Relaxed structures from a DFT study of Nb in place of Ti at the 180° domain wall on (100) in tetragonal PbTiO3

They can include metastable forms and reference structures, such as a clean host or a free molecule. Learned potentials proposed many of the starting structures, and made any amorphous part.

The defect with the wall at one place (NbO243Pb81Ti80, charge +1), relaxed in r2SCAN+rVV10:
405
Lattice="12.3987 0 0 0 11.7158 0 0.0004 0.0001 35.1343" pbc="T T T"
Pb 4.105 0.197 0.006
Pb 8.239 0.197 0.006
Pb 12.371 0.197 0.006
O 2.041 1.869 0.003
O 6.173 1.869 0.003
O 10.306 1.868 0.003
Pb 4.104 4.102 0.006
Pb 8.239 4.102 0.005
Pb 12.373 4.102 0.005
O 2.041 5.774 0.003
O 6.174 5.774 0.002
O 10.306 5.774 0.002
Pb 4.104 8.007 0.007
Pb 8.237 8.007 0.007
Pb 12.37 8.007 0.007
O 2.041 9.679 0.003
O 6.174 9.679 0.003
O 10.307 9.679 0.002
O 0.077 1.921 1.923
O 4.21 1.921 1.923
O 8.343 1.921 1.923
Ti 1.889 2.01 1.946
Ti 6.022 2.01 1.946
Ti 10.155 2.01 1.946
O 0.077 5.827 1.922
O 4.21 5.827 1.922
O 8.343 5.827 1.922
Ti 1.889 5.915 1.946
Ti 6.022 5.915 1.946
Ti 10.155 5.915 1.946
O 0.078 9.732 1.922
O 4.21 9.732 1.922
O 8.343 9.732 1.922
Ti 1.889 9.82 1.946
Ti 6.021 9.821 1.946
Ti 10.155 9.82 1.946
O 2.15 3.881 1.966
O 6.283 3.881 1.966
O 10.416 3.881 1.966
O 2.15 7.786 1.966
O 6.283 7.786 1.966
O 10.416 7.786 1.965
O 2.15 11.691 1.966
O 6.283 11.691 1.966
O 10.416 11.692 1.966
Pb 3.77 0.032 3.903
Pb 7.903 0.031 3.903
Pb 12.036 0.032 3.904
O 2.186 1.927 3.906
O 6.319 1.927 3.906
O 10.452 1.927 3.906
Pb 3.769 3.936 3.904
Pb 7.903 3.936 3.903
Pb 12.036 3.936 3.904
O 2.186 5.833 3.906
O 6.319 5.833 3.906
O 10.452 5.833 3.906
Pb 3.77 7.841 3.904
Pb 7.903 7.842 3.904
Pb 12.036 7.842 3.904
O 2.186 9.738 3.906
O 6.319 9.738 3.906
O 10.452 9.738 3.906
O 0.093 1.938 5.852
O 4.226 1.938 5.853
O 8.359 1.938 5.852
Ti 1.863 1.952 5.852
Ti 5.997 1.952 5.851
Ti 10.13 1.952 5.851
O 2.187 3.893 5.858
O 6.32 3.893 5.859
O 10.453 3.893 5.858
O 0.093 5.843 5.852
O 4.226 5.844 5.853
O 8.359 5.843 5.853
Ti 1.863 5.857 5.852
Ti 5.997 5.857 5.851
Ti 10.13 5.857 5.851
O 2.187 7.798 5.859
O 6.32 7.798 5.859
O 10.453 7.798 5.859
O 0.093 9.748 5.852
O 4.226 9.748 5.853
O 8.359 9.748 5.853
Ti 1.864 9.762 5.85
Ti 5.997 9.762 5.851
Ti 10.13 9.762 5.852
O 2.187 11.703 5.858
O 6.32 11.703 5.858
O 10.453 11.703 5.858
O 2.186 1.939 7.809
O 6.319 1.939 7.808
O 10.452 1.939 7.809
Pb 3.766 3.901 7.802
Pb 7.902 3.901 7.8
Pb 12.033 3.901 7.802
O 2.185 5.844 7.809
O 6.32 5.845 7.808
O 10.452 5.844 7.809
Pb 3.768 7.805 7.801
Pb 7.902 7.807 7.801
Pb 12.033 7.806 7.802
O 2.185 9.75 7.808
O 6.32 9.75 7.808
O 10.452 9.749 7.809
Pb 3.768 11.713 7.801
Pb 7.902 11.71 7.801
Pb 12.033 11.711 7.802
Ti 1.862 9.754 9.749
O 0.091 1.941 9.763
Ti 1.861 1.944 9.757
O 4.228 1.94 9.762
Ti 5.998 1.944 9.752
O 8.358 1.94 9.761
Ti 10.128 1.944 9.755
O 2.187 3.893 9.763
O 6.321 3.893 9.762
O 10.451 3.893 9.763
O 0.091 5.844 9.763
Ti 1.861 5.849 9.756
O 4.228 5.846 9.761
Ti 5.998 5.85 9.752
O 8.358 5.845 9.761
Ti 10.129 5.849 9.755
O 2.185 7.799 9.761
O 6.32 7.799 9.763
O 10.451 7.798 9.763
O 0.092 9.751 9.761
O 4.227 9.751 9.76
Ti 5.997 9.755 9.754
O 8.359 9.751 9.762
Ti 10.129 9.755 9.757
O 2.186 11.704 9.761
O 6.32 11.704 9.763
O 10.451 11.704 9.763
Pb 3.771 0.001 11.693
O 2.188 1.939 11.713
O 6.321 1.938 11.714
O 10.448 1.939 11.715
Pb 3.765 3.9 11.699
Pb 7.905 3.902 11.693
Pb 12.031 3.9 11.701
O 2.188 5.843 11.711
O 6.321 5.844 11.713
O 10.448 5.842 11.714
Pb 3.771 7.8 11.694
Pb 7.903 7.81 11.7
Pb 12.03 7.806 11.703
O 6.323 9.75 11.713
O 10.45 9.75 11.714
O 2.188 9.75 11.708
Pb 7.903 11.707 11.7
Pb 12.03 11.709 11.703
Ti 1.869 9.76 13.64
O 0.09 1.935 13.675
O 4.236 1.93 13.676
O 8.352 1.937 13.672
Ti 1.86 1.953 13.663
Ti 6.012 1.955 13.654
Ti 10.123 1.953 13.659
O 2.187 3.892 13.66
O 6.324 3.892 13.668
O 10.446 3.891 13.667
O 0.09 5.844 13.672
O 4.235 5.85 13.674
O 8.352 5.841 13.67
Ti 1.86 5.852 13.661
Ti 6.01 5.854 13.655
Ti 10.122 5.851 13.658
O 2.195 7.795 13.661
O 6.321 7.798 13.672
O 10.45 7.795 13.665
O 0.099 9.748 13.665
O 4.232 9.749 13.665
O 8.356 9.747 13.673
Ti 6 9.762 13.659
Ti 10.127 9.761 13.667
O 2.194 11.704 13.665
O 6.321 11.703 13.673
O 10.45 11.703 13.668
Pb 7.901 0.024 15.614
Pb 12.019 0.045 15.594
Pb 3.811 0.08 15.555
O 2.195 1.933 15.611
O 6.319 1.928 15.622
O 10.446 1.927 15.617
Pb 3.77 3.93 15.604
Pb 7.903 3.933 15.611
Pb 12.03 3.929 15.613
O 2.193 5.833 15.61
O 6.32 5.833 15.62
O 10.446 5.833 15.615
Pb 3.801 7.78 15.559
Pb 7.9 7.845 15.615
Pb 12.013 7.809 15.591
O 2.2 9.735 15.599
O 6.316 9.739 15.623
O 10.443 9.734 15.615
O 2.147 3.887 17.55
O 2.158 7.778 17.535
O 2.156 11.707 17.537
O 0.079 1.923 17.593
O 4.213 1.937 17.597
O 8.344 1.922 17.615
Ti 1.887 2.014 17.587
Ti 6.015 2.005 17.571
Ti 10.155 2.004 17.577
O 6.301 3.883 17.578
O 10.408 3.881 17.562
O 0.077 5.822 17.591
O 4.211 5.811 17.593
O 8.339 5.827 17.613
Ti 1.882 5.88 17.586
Ti 6.016 5.909 17.569
Ti 10.151 5.908 17.579
O 6.267 7.79 17.567
O 10.412 7.784 17.561
O 0.06 9.73 17.583
O 4.186 9.742 17.592
O 8.335 9.73 17.608
Nb 1.927 9.788 17.596
Ti 6.001 9.815 17.571
Ti 10.147 9.816 17.574
O 6.275 11.689 17.57
O 10.406 11.689 17.558
Pb 8.243 0.19 19.51
O 2.021 1.878 19.521
O 6.165 1.867 19.531
O 10.312 1.865 19.523
Pb 4.109 4.093 19.531
Pb 8.208 4.087 19.482
Pb 12.35 4.085 19.54
O 2.023 5.771 19.517
O 6.154 5.789 19.53
O 10.322 5.79 19.52
Pb 8.245 8.006 19.514
O 2.037 9.703 19.533
O 6.145 9.68 19.527
O 10.302 9.672 19.522
Pb 4.195 0.199 19.59
Pb 12.331 0.224 19.574
Pb 4.242 7.937 19.629
Pb 12.263 7.924 19.604
O 3.995 1.923 21.439
O 8.141 1.922 21.444
O 12.254 1.918 21.445
O 3.987 5.837 21.434
O 8.141 5.836 21.444
O 12.256 5.833 21.438
O 8.133 9.73 21.442
O 12.258 9.73 21.447
Ti 2.182 2.006 21.463
Ti 6.335 2.012 21.48
Ti 10.433 2.016 21.481
O 1.919 3.881 21.486
O 6.066 3.888 21.482
O 10.195 3.884 21.484
Ti 2.173 5.917 21.466
Ti 6.339 5.895 21.481
Ti 10.434 5.901 21.483
O 1.91 7.789 21.481
O 6.036 7.787 21.47
O 10.206 7.783 21.473
O 3.991 9.729 21.452
Ti 2.183 9.814 21.504
Ti 6.33 9.818 21.486
Ti 10.447 9.825 21.479
O 1.919 11.69 21.494
O 6.049 11.694 21.477
O 10.194 11.692 21.482
Pb 0.302 0.039 23.441
Pb 4.435 0.035 23.449
O 1.886 1.93 23.428
O 6.024 1.929 23.424
O 10.151 1.929 23.43
Pb 0.31 3.932 23.436
Pb 4.433 3.937 23.44
O 1.885 5.835 23.427
O 6.024 5.838 23.424
O 10.152 5.835 23.43
Pb 0.299 7.835 23.449
O 1.888 9.735 23.434
O 6.027 9.737 23.426
O 10.149 9.737 23.429
Pb 8.572 0.029 23.451
Pb 8.568 3.934 23.459
Pb 4.438 7.834 23.452
Pb 8.574 7.844 23.452
O 3.983 1.94 25.366
O 8.113 1.94 25.372
O 12.247 1.938 25.375
Ti 2.211 1.953 25.38
Ti 6.342 1.954 25.387
Ti 10.477 1.954 25.39
O 1.889 3.894 25.376
O 6.019 3.894 25.371
O 10.152 3.894 25.378
O 3.982 5.843 25.367
O 8.114 5.842 25.372
O 12.247 5.845 25.376
Ti 2.21 5.858 25.381
Ti 6.343 5.858 25.388
Ti 10.477 5.858 25.39
O 1.889 7.798 25.379
O 6.021 7.799 25.376
O 10.152 7.798 25.377
O 3.983 9.749 25.372
O 8.113 9.748 25.374
O 12.248 9.748 25.377
Ti 2.211 9.764 25.392
Ti 6.343 9.764 25.388
Ti 10.478 9.764 25.389
O 1.89 11.704 25.377
O 6.021 11.705 25.374
O 10.152 11.704 25.376
Pb 0.31 0.003 27.343
Pb 4.441 0.001 27.344
Pb 8.574 0 27.346
O 1.891 1.939 27.329
O 6.021 1.94 27.328
O 10.155 1.938 27.331
Pb 0.312 3.906 27.341
Pb 4.439 3.906 27.342
Pb 8.573 3.906 27.348
O 1.891 5.843 27.33
O 6.021 5.842 27.329
O 10.154 5.844 27.331
Pb 0.31 7.809 27.344
Pb 4.44 7.811 27.345
Pb 8.574 7.812 27.346
O 1.891 9.749 27.331
O 6.021 9.75 27.33
O 10.154 9.749 27.331
O 3.985 1.938 29.285
O 8.116 1.939 29.285
O 12.25 1.938 29.286
Ti 2.214 1.953 29.289
Ti 6.345 1.953 29.291
Ti 10.48 1.953 29.292
O 1.891 3.893 29.279
O 6.022 3.893 29.278
O 10.155 3.893 29.279
O 3.985 5.843 29.285
O 8.116 5.843 29.286
O 12.25 5.843 29.286
Ti 2.214 5.858 29.289
Ti 6.345 5.858 29.292
Ti 10.48 5.858 29.292
O 1.891 7.798 29.279
O 6.022 7.798 29.278
O 10.156 7.798 29.279
O 3.985 9.749 29.286
O 8.116 9.749 29.286
O 12.251 9.749 29.287
Ti 2.214 9.764 29.293
Ti 6.345 9.764 29.292
Ti 10.48 9.764 29.291
O 1.891 11.704 29.279
O 6.022 11.704 29.278
O 10.155 11.704 29.279
Pb 0.309 0.032 31.242
Pb 4.441 0.032 31.242
Pb 8.575 0.031 31.242
O 1.893 1.928 31.232
O 6.026 1.928 31.232
O 10.159 1.927 31.232
Pb 0.31 3.937 31.241
Pb 4.441 3.937 31.242
Pb 8.574 3.937 31.243
O 1.893 5.832 31.232
O 6.026 5.833 31.232
O 10.159 5.832 31.232
Pb 0.31 7.841 31.243
Pb 4.441 7.842 31.243
Pb 8.575 7.842 31.243
O 1.893 9.738 31.233
O 6.026 9.738 31.232
O 10.159 9.738 31.232
O 4.003 1.921 33.216
O 8.135 1.921 33.216
O 12.269 1.921 33.216
Ti 2.192 2.009 33.196
Ti 6.324 2.009 33.197
Ti 10.458 2.009 33.197
O 1.931 3.881 33.172
O 6.063 3.881 33.172
O 10.196 3.881 33.172
O 4.003 5.826 33.216
O 8.135 5.826 33.215
O 12.269 5.826 33.216
Ti 2.192 5.914 33.196
Ti 6.324 5.914 33.197
Ti 10.458 5.914 33.197
O 1.931 7.786 33.171
O 6.063 7.786 33.171
O 10.196 7.786 33.171
O 4.003 9.731 33.216
O 8.135 9.731 33.216
O 12.269 9.731 33.216
Ti 2.192 9.819 33.197
Ti 6.324 9.819 33.197
Ti 10.458 9.819 33.197
O 1.931 11.692 33.172
O 6.063 11.692 33.172
O 10.196 11.692 33.172

The defect with the wall at one place (NbO243Pb81Ti80, charge +1), relaxed in r2SCAN+rVV10:
405
Lattice="12.3987 0 0 0 11.7158 0 0.0004 0.0001 35.1343" pbc="T T T"
Pb 4.101 0.198 0.004
Pb 8.233 0.198 0.005
Pb 12.367 0.198 0.005
O 2.037 1.868 0.003
O 6.17 1.869 0.003
O 10.304 1.869 0.003
Pb 4.1 4.103 0.005
Pb 8.233 4.103 0.005
Pb 12.367 4.103 0.005
O 2.038 5.774 0.003
O 6.171 5.774 0.003
O 10.304 5.774 0.002
Pb 4.101 8.008 0.006
Pb 8.232 8.009 0.007
Pb 12.363 8.008 0.008
O 2.038 9.679 0.003
O 6.171 9.679 0.003
O 10.304 9.679 0.003
O 0.075 1.921 1.923
O 4.208 1.921 1.923
O 8.341 1.921 1.923
Ti 1.886 2.009 1.946
Ti 6.019 2.009 1.945
Ti 10.152 2.01 1.946
O 0.075 5.827 1.922
O 4.208 5.827 1.923
O 8.341 5.827 1.922
Ti 1.886 5.915 1.946
Ti 6.019 5.914 1.946
Ti 10.152 5.914 1.946
O 0.075 9.731 1.922
O 4.208 9.731 1.923
O 8.341 9.731 1.922
Ti 1.887 9.82 1.945
Ti 6.019 9.82 1.946
Ti 10.152 9.82 1.946
O 2.148 3.881 1.966
O 6.281 3.881 1.966
O 10.414 3.881 1.967
O 2.148 7.786 1.966
O 6.281 7.786 1.966
O 10.415 7.786 1.965
O 2.148 11.691 1.967
O 6.281 11.692 1.966
O 10.414 11.692 1.967
Pb 3.769 0.032 3.902
Pb 7.901 0.03 3.902
Pb 12.034 0.031 3.903
O 2.185 1.927 3.907
O 6.318 1.928 3.907
O 10.451 1.927 3.907
Pb 3.768 3.936 3.903
Pb 7.902 3.935 3.902
Pb 12.035 3.936 3.903
O 2.185 5.832 3.907
O 6.318 5.832 3.907
O 10.451 5.833 3.907
Pb 3.769 7.84 3.903
Pb 7.901 7.841 3.903
Pb 12.035 7.842 3.903
O 2.185 9.738 3.907
O 6.318 9.738 3.906
O 10.451 9.737 3.907
Ti 1.864 9.762 5.849
O 0.093 1.938 5.853
O 4.226 1.937 5.853
O 8.36 1.938 5.853
Ti 1.864 1.952 5.852
Ti 5.997 1.951 5.851
Ti 10.13 1.951 5.851
O 2.187 3.892 5.859
O 6.321 3.893 5.859
O 10.453 3.893 5.859
O 0.093 5.843 5.853
O 4.226 5.843 5.853
O 8.36 5.844 5.853
Ti 1.864 5.856 5.852
Ti 5.997 5.856 5.851
Ti 10.13 5.856 5.851
O 2.188 7.798 5.86
O 6.32 7.798 5.859
O 10.454 7.798 5.86
O 0.094 9.748 5.853
O 4.226 9.748 5.853
O 8.36 9.748 5.853
Ti 5.997 9.762 5.851
Ti 10.13 9.762 5.852
O 2.187 11.703 5.859
O 6.321 11.703 5.859
O 10.453 11.703 5.859
O 2.187 1.939 7.81
O 6.321 1.938 7.808
O 10.454 1.939 7.809
Pb 3.769 3.9 7.801
Pb 7.904 3.899 7.799
Pb 12.035 3.9 7.802
O 2.187 5.843 7.81
O 6.321 5.845 7.808
O 10.454 5.844 7.81
Pb 3.771 7.803 7.8
Pb 7.903 7.805 7.8
Pb 12.034 7.805 7.801
O 2.187 9.749 7.808
O 6.322 9.749 7.808
O 10.454 9.749 7.809
Pb 3.771 11.713 7.8
Pb 7.903 11.709 7.8
Pb 12.034 11.71 7.801
Ti 1.866 9.753 9.747
O 0.096 1.942 9.764
Ti 1.865 1.943 9.756
O 4.231 1.939 9.763
Ti 6.001 1.942 9.753
O 8.361 1.94 9.761
Ti 10.131 1.942 9.755
O 2.191 3.893 9.765
O 6.323 3.893 9.762
O 10.454 3.893 9.765
O 0.096 5.843 9.765
Ti 1.865 5.848 9.756
O 4.231 5.845 9.762
Ti 6.001 5.848 9.753
O 8.361 5.845 9.761
Ti 10.131 5.848 9.754
O 2.19 7.798 9.763
O 6.322 7.798 9.763
O 10.454 7.798 9.764
O 0.097 9.751 9.762
O 4.23 9.751 9.761
Ti 6 9.753 9.754
O 8.362 9.751 9.763
Ti 10.132 9.753 9.757
O 2.19 11.704 9.764
O 6.322 11.703 9.763
O 10.454 11.704 9.764
O 2.194 1.941 11.715
O 6.324 1.939 11.713
O 10.452 1.94 11.716
Pb 3.774 3.895 11.698
Pb 7.909 3.896 11.693
Pb 12.036 3.895 11.701
O 2.194 5.843 11.714
O 6.324 5.845 11.712
O 10.453 5.844 11.715
Pb 3.781 7.793 11.693
Pb 7.907 7.805 11.7
Pb 12.035 7.801 11.704
O 2.193 9.751 11.709
O 6.327 9.75 11.713
O 10.455 9.751 11.715
Pb 3.781 11.713 11.691
Pb 7.907 11.7 11.7
Pb 12.035 11.703 11.703
Ti 1.878 9.752 13.631
O 0.1 1.938 13.671
Ti 1.868 1.945 13.66
O 4.242 1.93 13.678
Ti 6.02 1.946 13.656
O 8.357 1.939 13.666
Ti 10.125 1.947 13.657
O 2.197 3.893 13.668
O 6.325 3.892 13.668
O 10.451 3.892 13.669
O 0.099 5.847 13.669
Ti 1.868 5.844 13.66
Ti 6.019 5.844 13.658
O 8.357 5.843 13.665
Ti 10.125 5.841 13.657
O 4.242 5.853 13.676
O 2.203 7.797 13.666
O 6.324 7.798 13.671
O 10.457 7.796 13.669
O 0.11 9.75 13.659
O 4.236 9.75 13.665
Ti 6.006 9.752 13.661
O 8.363 9.75 13.668
Ti 10.131 9.752 13.667
O 2.204 11.703 13.67
O 6.323 11.702 13.672
O 10.457 11.705 13.67
Pb 3.828 0.057 15.548
Pb 12.018 0.021 15.589
O 2.206 1.937 15.618
O 6.324 1.934 15.62
O 10.457 1.936 15.619
Pb 3.788 3.899 15.601
Pb 7.906 3.9 15.623
Pb 12.032 3.897 15.619
O 2.205 5.846 15.618
O 6.325 5.845 15.619
O 10.457 5.843 15.618
Pb 3.824 7.744 15.551
Pb 7.904 7.811 15.621
Pb 12.016 7.776 15.589
O 2.209 9.744 15.61
O 6.32 9.747 15.623
O 10.457 9.747 15.618
Pb 7.905 11.704 15.621
O 0.111 1.944 17.578
O 4.235 1.936 17.576
O 8.361 1.934 17.578
Ti 10.131 1.946 17.576
Ti 1.88 1.974 17.577
Ti 6.005 1.952 17.574
O 2.198 3.893 17.568
O 6.33 3.89 17.571
O 10.455 3.89 17.572
O 0.11 5.834 17.578
Ti 1.878 5.832 17.576
O 4.235 5.84 17.576
O 8.362 5.84 17.578
Ti 6.005 5.856 17.575
Ti 10.131 5.857 17.574
O 2.209 7.786 17.569
O 6.321 7.799 17.571
O 10.457 7.793 17.572
O 0.086 9.746 17.577
O 4.208 9.745 17.576
O 8.361 9.745 17.578
Nb 1.922 9.76 17.576
Ti 5.987 9.761 17.574
Ti 10.132 9.761 17.574
O 2.204 11.711 17.568
O 6.32 11.695 17.57
O 10.457 11.702 17.573
Pb 7.901 0.024 19.523
O 2.201 1.925 19.522
O 6.316 1.918 19.523
O 10.451 1.925 19.526
Pb 3.788 3.942 19.55
Pb 7.903 3.937 19.52
Pb 12.03 3.933 19.529
O 2.2 5.83 19.523
O 6.319 5.831 19.523
O 10.452 5.831 19.526
Pb 7.903 7.848 19.52
O 2.203 9.729 19.532
O 6.314 9.733 19.519
O 10.451 9.732 19.526
Pb 3.834 0.101 19.605
Pb 12.019 0.056 19.561
Pb 3.824 7.785 19.604
Pb 12.01 7.808 19.561
O 0.075 1.915 21.501
O 4.217 1.904 21.492
O 8.329 1.916 21.508
Ti 1.885 2.008 21.494
Ti 6.04 2.012 21.496
Ti 10.139 2.01 21.494
O 2.151 3.878 21.462
O 6.275 3.877 21.462
O 10.4 3.879 21.463
O 0.075 5.825 21.505
O 4.218 5.827 21.494
O 8.33 5.823 21.509
Ti 1.884 5.91 21.493
Ti 6.039 5.91 21.496
Ti 10.138 5.902 21.496
O 2.156 7.781 21.459
O 6.274 7.783 21.457
O 10.412 7.78 21.465
O 0.084 9.727 21.514
O 4.21 9.723 21.504
O 8.337 9.727 21.505
Ti 1.896 9.817 21.524
Ti 6.023 9.816 21.491
Ti 10.146 9.816 21.482
O 2.154 11.688 21.456
O 6.272 11.685 21.459
O 10.408 11.69 21.461
Pb 12.376 0.198 23.448
O 2.025 1.869 23.429
O 6.156 1.866 23.432
O 10.287 1.868 23.429
Pb 4.117 4.107 23.445
O 2.028 5.767 23.429
O 6.155 5.775 23.433
O 10.287 5.774 23.431
Pb 8.259 8.009 23.449
Pb 12.358 8.007 23.438
O 2.033 9.682 23.434
O 6.159 9.676 23.433
O 10.29 9.675 23.429
Pb 4.136 0.198 23.458
Pb 8.256 0.189 23.452
Pb 8.259 4.094 23.465
Pb 12.391 4.101 23.451
Pb 4.135 8.004 23.465
O 3.995 1.922 25.347
O 8.127 1.921 25.346
O 12.257 1.923 25.345
O 3.993 5.825 25.347
O 8.126 5.828 25.35
O 12.26 5.824 25.345
O 8.128 9.732 25.349
O 12.26 9.732 25.345
Ti 2.184 2.01 25.377
Ti 6.316 2.011 25.383
Ti 10.447 2.01 25.382
O 1.916 3.88 25.389
O 6.054 3.882 25.391
O 10.18 3.882 25.387
Ti 2.181 5.919 25.378
Ti 6.316 5.915 25.382
Ti 10.45 5.915 25.382
O 1.922 7.787 25.39
O 6.048 7.787 25.391
O 10.187 7.786 25.387
O 3.993 9.733 25.351
Ti 2.182 9.822 25.387
Ti 6.318 9.82 25.381
Ti 10.45 9.821 25.38
O 1.917 11.692 25.391
O 6.051 11.692 25.389
O 10.184 11.692 25.385
Pb 0.303 0.04 27.344
Pb 4.435 0.036 27.346
Pb 8.568 0.036 27.346
O 1.885 1.926 27.332
O 6.019 1.925 27.333
O 10.151 1.926 27.332
Pb 0.305 3.941 27.343
Pb 4.433 3.944 27.343
Pb 8.568 3.943 27.348
O 1.885 5.831 27.332
O 6.017 5.832 27.334
O 10.152 5.832 27.332
Pb 0.303 7.847 27.345
Pb 4.435 7.847 27.345
Pb 8.569 7.847 27.346
O 1.884 9.737 27.334
O 6.019 9.737 27.334
O 10.152 9.737 27.332
O 3.98 1.935 29.282
O 8.112 1.935 29.282
O 12.245 1.934 29.282
Ti 2.208 1.962 29.288
Ti 6.34 1.962 29.289
Ti 10.473 1.962 29.289
O 1.885 3.892 29.281
O 6.017 3.892 29.28
O 10.15 3.892 29.28
O 3.979 5.84 29.282
O 8.112 5.84 29.281
O 12.246 5.841 29.283
Ti 2.207 5.867 29.288
Ti 6.34 5.867 29.289
Ti 10.474 5.867 29.29
O 1.884 7.798 29.281
O 6.017 7.798 29.282
O 10.15 7.798 29.28
O 3.979 9.746 29.283
O 8.113 9.746 29.282
O 12.246 9.745 29.282
Ti 2.207 9.772 29.291
Ti 6.34 9.772 29.289
Ti 10.474 9.772 29.289
O 1.884 11.703 29.281
O 6.017 11.703 29.282
O 10.15 11.703 29.28
Pb 0.304 0.037 31.242
Pb 4.437 0.036 31.242
Pb 8.57 0.036 31.242
O 1.888 1.926 31.233
O 6.021 1.926 31.233
O 10.154 1.926 31.232
Pb 0.305 3.942 31.242
Pb 4.436 3.942 31.241
Pb 8.57 3.942 31.242
O 1.888 5.831 31.233
O 6.021 5.831 31.233
O 10.154 5.831 31.232
Pb 0.304 7.847 31.244
Pb 4.437 7.847 31.242
Pb 8.57 7.847 31.242
O 1.888 9.737 31.233
O 6.021 9.737 31.233
O 10.154 9.737 31.232
O 3.998 1.921 33.216
O 8.131 1.921 33.216
O 12.264 1.92 33.215
Ti 2.187 2.01 33.195
Ti 6.32 2.011 33.195
Ti 10.453 2.01 33.196
O 1.926 3.881 33.173
O 6.059 3.881 33.172
O 10.192 3.881 33.172
O 3.998 5.826 33.215
O 8.131 5.825 33.215
O 12.264 5.825 33.215
Ti 2.187 5.916 33.196
Ti 6.32 5.915 33.196
Ti 10.453 5.915 33.196
O 1.926 7.786 33.171
O 6.059 7.786 33.172
O 10.192 7.786 33.171
O 3.998 9.731 33.216
O 8.131 9.731 33.215
O 12.264 9.731 33.215
Ti 2.187 9.821 33.197
Ti 6.32 9.821 33.196
Ti 10.453 9.821 33.196
O 1.926 11.691 33.172
O 6.059 11.692 33.173
O 10.191 11.692 33.172
